Relaxed surfaces of CaSnO3 (R-3)

Miller indices refer to the conventional cell with roughly a = 5.5 Å, c = 15.3 Å. A slab's termination, or an adsorbate's site, needn't be the most stable one. Unless it was free, the lattice is the bulk crystal's, which may come from another functional.

A (0001) slab (6 Ca, 18 O and 6 Sn atoms), relaxed in r2SCAN:
30
Lattice="5.5024 0 0 -2.7512 4.7652 0 0 0 29.4291" pbc="T T F"
Ca 0 0 7.821
O 3.421 0.039 8.434
O 1.075 1.783 8.434
O 3.758 2.943 8.434
Sn 0 3.177 9.469
Sn 2.751 1.588 9.671
O -0.977 1.821 10.747
O 1.662 3.009 10.747
O -0.686 4.7 10.747
Ca 0 0 11.732
Ca 0 3.177 12.601
O 3.872 0.163 13.555
O 0.957 1.331 13.555
O 3.425 3.271 13.555
Sn 2.751 1.588 14.523
Sn 0 0 14.906
O 1.795 0.258 15.874
O 4.382 1.425 15.874
O 2.077 3.082 15.874
Ca 0 3.177 16.828
Ca 2.751 1.588 17.697
O 0.686 1.653 18.682
O -1.662 3.345 18.682
O 0.977 4.532 18.682
Sn 0 0 19.758
Sn 0 3.177 19.96
O -0.67 1.549 20.995
O 1.744 3.411 20.995
O -1.075 4.57 20.995
Ca 2.751 1.588 21.608

A (10-17) slab (12 Ca, 36 O and 12 Sn atoms), relaxed in r2SCAN:
60
Lattice="5.5024 0 0 -2.7512 12.2326 0 0 0 27.5867" pbc="T T F"
O 4.434 0.23 7.749
O 1.814 1.414 8.08
Ca 2.739 3.401 8.128
O -0.674 3.225 8.75
O 0.42 10.016 8.946
Sn 0.071 11.994 8.862
Sn 0.018 1.309 9.046
O 1.728 4.843 9.448
Ca 2.579 9.97 9.747
O -1.74 11.843 9.832
O -0.964 5.976 9.952
Ca 0.007 7.998 9.957
O 3.897 0.688 10.334
Sn 0.023 4.204 10.487
O 2.141 7.725 10.651
O 0.721 2.268 10.816
Sn 2.78 5.745 10.949
O -1.149 9.225 11.443
O 3.774 4.012 11.617
Ca 2.756 1.979 11.805
O 1.776 10.279 11.927
Ca 0.011 0.152 11.957
O 1.125 5.078 12.06
Sn 2.744 8.5 12.579
O 3.407 6.58 12.797
O -0.669 12.066 12.82
Sn -0.021 10.118 12.921
O 4.392 1.332 13.53
O 0.936 8.311 13.535
Ca -0.004 6.216 13.694
Ca 2.755 4.494 13.892
O 1.815 2.399 14.051
O -1.641 9.378 14.056
Sn 2.773 0.592 14.666
O -0.656 4.13 14.79
O 0.669 10.876 14.767
Sn 0.008 2.21 15.008
O 1.626 5.632 15.526
Ca 2.74 10.558 15.63
O 0.976 0.431 15.66
Ca -0.005 8.731 15.782
O -1.023 6.697 15.969
O 3.9 1.485 16.144
Sn -0.029 4.965 16.638
O 2.03 8.442 16.771
O 0.61 2.984 16.936
Sn 2.729 6.505 17.1
O -1.146 10.022 17.253
Ca 2.745 2.712 17.63
O 3.716 4.734 17.635
Ca 0.172 0.739 17.839
O 1.74 11.1 17.755
O 1.023 5.867 18.138
Sn 2.733 9.4 18.54
O 2.332 0.693 18.641
Sn -0.071 10.949 18.725
O 3.425 7.485 18.836
Ca 0.013 7.309 19.459
O 0.938 9.295 19.507
O -1.683 10.479 19.838

A (01-12) slab (6 Ca, 18 O and 6 Sn atoms), relaxed in r2SCAN:
30
Lattice="5.5024 0 0 0 6.0083 0 0 0 25.7669" pbc="T T F"
O 4.883 4.311 7.566
O 3.837 1.427 7.833
Ca 2.906 5.294 7.84
Sn 5.467 2.551 8.217
O 1.167 0.942 8.612
O 1.711 3.555 8.879
Sn 2.779 1.935 9.578
Ca 0.055 5.241 9.71
O 4.56 2.887 10.026
O 3.396 5.977 10.142
O 2.052 1.863 11.498
O 0.96 4.995 11.826
Ca 0.018 2.777 12.035
Sn 2.753 5.956 12.095
O 3.878 4.404 12.833
O 4.376 1.024 12.933
Ca 2.733 2.65 13.732
Sn 5.5 5.48 13.672
O 1.791 0.432 13.941
O 0.699 3.565 14.269
O 4.857 5.458 15.625
O 3.693 2.54 15.741
Ca 2.697 0.186 16.057
Sn 5.475 3.492 16.189
O 1.04 1.872 16.888
O 1.584 4.485 17.154
Sn 2.786 2.876 17.55
Ca 5.347 0.133 17.927
O 4.417 4 17.933
O 3.37 1.116 18.201
